Relaxed crystal structures

Ti4MnBi2 (I4/mcm), relaxed in r2SCAN:
{"group": "I4/mcm", "cell": {"a": 10.556, "c": 5.031}, "sites": [["Ti", "16k", 0.0821, 0.1967, 0], ["Mn", "4a", 0, 0, 0.25], ["Bi", "8h", 0.1409, 0.6409, 0]]}

Ti4MnN2 (Cmcm), relaxed in r2SCAN:
{"group": "Cmcm", "cell": {"a": 3.019, "b": 10.266, "c": 10.829}, "sites": [["Ti", "4a", 0, 0, 0], ["Ti", "4c", 0, 0.4237, 0.25], ["Ti", "8f", 0, 0.2662, 0.6078], ["Mn", "4c", 0, 0.1074, 0.25], ["N", "8f", 0, 0.3655, 0.0581]]}

ScTi4Mn2 (I4/mmm), relaxed in r2SCAN:
{"group": "I4/mmm", "cell": {"a": 3.337, "c": 21.979}, "sites": [["Sc", "2a", 0, 0, 0], ["Mn", "4e", 0, 0, 0.418], ["Ti", "4e", 0, 0, 0.1373], ["Ti", "4e", 0, 0, 0.2868]]}

ScTi4Mn2 (I4/mmm), relaxed in PBEsol:
{"group": "I4/mmm", "cell": {"a": 3.055, "c": 22.768}, "sites": [["Sc", "2a", 0, 0, 0], ["Mn", "4e", 0, 0, 0.4221], ["Ti", "4e", 0, 0, 0.1292], ["Ti", "4e", 0, 0, 0.289]]}

MgTi4Mn2 (I4/mmm), relaxed in r2SCAN:
{"group": "I4/mmm", "cell": {"a": 3.262, "c": 22.598}, "sites": [["Mg", "2a", 0, 0, 0], ["Mn", "4e", 0, 0, 0.4218], ["Ti", "4e", 0, 0, 0.1376], ["Ti", "4e", 0, 0, 0.2865]]}

MgTi4Mn2 (R-3m), relaxed in r2SCAN:
{"group": "R-3m", "cell": {"a": 4.523, "c": 20.37}, "sites": [["Mg", "3a", 0, 0, 0], ["Ti", "6c", 0, 0, 0.1424], ["Mn", "6c", 0, 0, 0.2795], ["Ti", "6c", 0, 0, 0.428]]}

MgTi4Fe2 (I4/mmm), relaxed in r2SCAN:
{"group": "I4/mmm", "cell": {"a": 3.136, "c": 22.642}, "sites": [["Mg", "2a", 0, 0, 0], ["Fe", "4e", 0, 0, 0.4217], ["Ti", "4e", 0, 0, 0.1297], ["Ti", "4e", 0, 0, 0.2891]]}

HfTi4Mn2 (R-3m), relaxed in r2SCAN:
{"group": "R-3m", "cell": {"a": 4.529, "c": 18.712}, "sites": [["Hf", "3a", 0, 0, 0], ["Ti", "6c", 0, 0, 0.1602], ["Mn", "6c", 0, 0, 0.2898], ["Ti", "6c", 0, 0, 0.4234]]}

ScTi4Mn2 (R-3m), relaxed in r2SCAN:
{"group": "R-3m", "cell": {"a": 4.586, "c": 19.875}, "sites": [["Sc", "3a", 0, 0, 0], ["Ti", "6c", 0, 0, 0.1484], ["Mn", "6c", 0, 0, 0.2855], ["Ti", "6c", 0, 0, 0.4287]]}

YTi4Mn2 (I4/mmm), relaxed in r2SCAN:
{"group": "I4/mmm", "cell": {"a": 3.389, "c": 22.665}, "sites": [["Y", "2a", 0, 0, 0], ["Mn", "4e", 0, 0, 0.4102], ["Ti", "4e", 0, 0, 0.1419], ["Ti", "4e", 0, 0, 0.2853]]}

Ti4Mn2Al (R-3m), relaxed in r2SCAN:
{"group": "R-3m", "cell": {"a": 4.42, "c": 19.97}, "sites": [["Al", "3a", 0, 0, 0], ["Ti", "6c", 0, 0, 0.1388], ["Mn", "6c", 0, 0, 0.281], ["Ti", "6c", 0, 0, 0.4254]]}
